Relaxed surfaces of Dy6Ni2Sn (Immm)

Miller indices refer to the conventional cell with roughly a = 9.3 Å, b = 9.7 Å, c = 10.2 Å. A slab's termination, or an adsorbate's site, needn't be the most stable one. Unless it was free, the lattice is the bulk crystal's, which may come from another functional.

A (310) slab (48 Dy, 16 Ni and 8 Sn atoms), relaxed in r2SCAN+rVV10 with the first 28 atoms held:
72
Lattice="10.0345 0 0 -5.0172 15.1765 0 0 0 28.779" pbc="T T F"
Dy -2.71 9.679 12.066
Dy 2.71 9.679 12.066
Dy 0 4.292 12.338
Ni 5.017 11.047 12.502
Ni -1.249 12.385 12.928
Ni 1.249 12.385 12.928
Ni 5.017 13.723 13.353
Dy 5.017 5.302 13.517
Dy -2.71 15.092 13.789
Dy 2.71 15.092 13.789
Dy -1.751 6.93 14.172
Dy 1.751 6.93 14.172
Dy 0 10.144 14.2
Sn 0 1.802 14.389
Sn 5.017 1.802 14.389
Dy 5.017 8.638 14.579
Dy -3.266 11.851 14.607
Dy 3.266 11.851 14.607
Dy 2.307 3.69 14.99
Dy 7.727 3.69 14.99
Dy 0 13.479 15.262
Ni 0 5.058 15.425
Ni 3.768 6.396 15.851
Ni 6.266 6.396 15.851
Ni 0 7.734 16.277
Dy 5.017 14.49 16.441
Dy -2.307 9.102 16.713
Dy 2.307 9.102 16.713
Dy 0 2.017 8.177
Dy 3.288 3.512 8.371
Dy 6.746 3.512 8.371
Dy 0 5.501 8.995
Dy 3.017 0.241 9.185
Dy 7.017 0.241 9.185
Ni 5.017 1.837 9.652
Ni 1.31 3.505 10.001
Ni 8.725 3.505 10.001
Ni 5.017 4.389 10.405
Dy 0 11.403 10.736
Dy 2.801 5.894 10.882
Dy 7.234 5.894 10.882
Dy 0 0.968 11.312
Dy -3.28 12.978 11.271
Dy 3.28 12.978 11.271
Sn 0 7.849 11.388
Sn 5.017 7.893 11.386
Dy 3.265 2.593 11.663
Dy 6.769 2.593 11.663
Dy 0 14.614 11.778
Dy 3.27 0.934 17.144
Dy 6.765 0.934 17.144
Dy 5.017 4.172 17.108
Sn 5.017 10.903 17.336
Sn 0 10.895 17.425
Dy 0 2.588 17.52
Dy -1.762 5.766 17.681
Dy 1.762 5.766 17.681
Dy -2.291 12.807 17.801
Dy 2.291 12.807 17.801
Dy 5.017 7.597 17.963
Ni 0 14.139 18.239
Ni -3.687 15.148 18.821
Ni 3.687 15.148 18.821
Ni 5.017 1.367 19.203
Dy 5.017 13.111 19.76
Dy 2.993 3.136 19.86
Dy 7.041 3.136 19.86
Sn 0 4.354 20.018
Sn 5.017 5.415 19.973
Dy -1.711 14.917 20.429
Dy 1.711 14.917 20.429
Dy 0 1.39 20.732

A (114) slab (60 Dy, 20 Ni and 10 Sn atoms), relaxed in r2SCAN+rVV10:
90
Lattice="13.3294 0 0 6.047 14.229 0 0 0 26.9644" pbc="T T F"
Dy 3.747 7.676 7.906
Dy 7.89 2.507 8.127
Ni 14.399 6.838 8.206
Sn 3.254 4.651 8.416
Dy 7.855 13.251 8.381
Dy 14.547 13.144 8.461
Dy 6.27 5.566 8.689
Dy 5.335 0.197 8.832
Ni 6.166 8.418 8.873
Dy 14.383 9.61 8.88
Dy 13.41 4.127 8.996
Sn 9.917 4.794 8.983
Ni 13.623 1.029 9.093
Dy 11.039 10.899 9.064
Dy 17.814 10.858 9.247
Ni 5.642 2.836 9.58
Dy 11.926 7.314 9.588
Dy 10.751 1.589 9.973
Dy 2.624 2.012 9.968
Ni 7.776 0.827 10.123
Dy 7.62 10.393 10.298
Dy 15.159 6.737 10.541
Dy 8.479 7.133 10.762
Ni 12.803 9.473 10.911
Ni 13.301 2.252 11.038
Sn 16.158 12.791 10.983
Dy 5.139 7.998 11.142
Dy 5.953 13.555 11.094
Dy 7.882 3.601 11.24
Sn 9.573 12.934 11.179
Dy 4.56 4.455 11.408
Dy 12.993 12.202 11.425
Dy 11.33 4.544 11.808
Ni 5.338 10.733 11.895
Dy 5.526 1.281 12.049
Dy 15.519 9.871 12.186
Dy 10.438 9.653 12.304
Dy 14.519 4.073 12.629
Ni 7.434 8.866 12.597
Dy 8.766 0.696 12.756
Dy 2.183 0.949 13.232
Dy 12.955 7.387 13.169
Dy 12.116 1.725 13.439
Ni 12.965 10.211 13.377
Sn 3.178 6.653 13.482
Sn 9.843 6.653 13.482
Dy 7.57 11.582 13.525
Ni 6.72 3.095 13.587
Dy 17.502 12.357 13.733
Dy 6.731 5.92 13.795
Dy 10.919 12.61 14.209
Dy 5.167 9.234 14.336
Ni 12.251 4.44 14.368
Dy 9.248 3.654 14.66
Dy 4.167 3.435 14.779
Dy 14.159 12.025 14.916
Ni 14.347 2.573 15.07
Dy 8.355 8.763 15.156
Dy 6.692 1.104 15.539
Dy 15.125 8.852 15.556
Dy 11.803 9.705 15.725
Sn 10.112 0.372 15.785
Dy 14.546 5.308 15.823
Ni 6.384 11.055 15.926
Dy 6.45 13.98 15.871
Sn 3.528 0.516 15.982
Ni 6.883 3.834 16.054
Dy 11.206 6.174 16.203
Dy 4.527 6.57 16.424
Dy 12.065 2.914 16.667
Ni 11.91 12.48 16.841
Dy 17.062 11.295 16.997
Dy 8.935 11.718 16.992
Dy 7.759 5.992 17.376
Ni 14.043 10.47 17.385
Dy 1.871 2.448 17.718
Dy 8.647 2.408 17.9
Ni 6.063 12.277 17.872
Sn 9.768 8.513 17.982
Dy 6.275 9.18 17.968
Dy 5.302 3.696 18.085
Ni 13.519 4.888 18.092
Dy 14.351 13.11 18.132
Dy 13.416 7.741 18.276
Dy 5.139 0.162 18.504
Sn 16.431 8.655 18.549
Dy 11.831 0.056 18.583
Ni 5.286 6.468 18.758
Dy 11.795 10.8 18.837
Dy 2.609 5.63 19.059
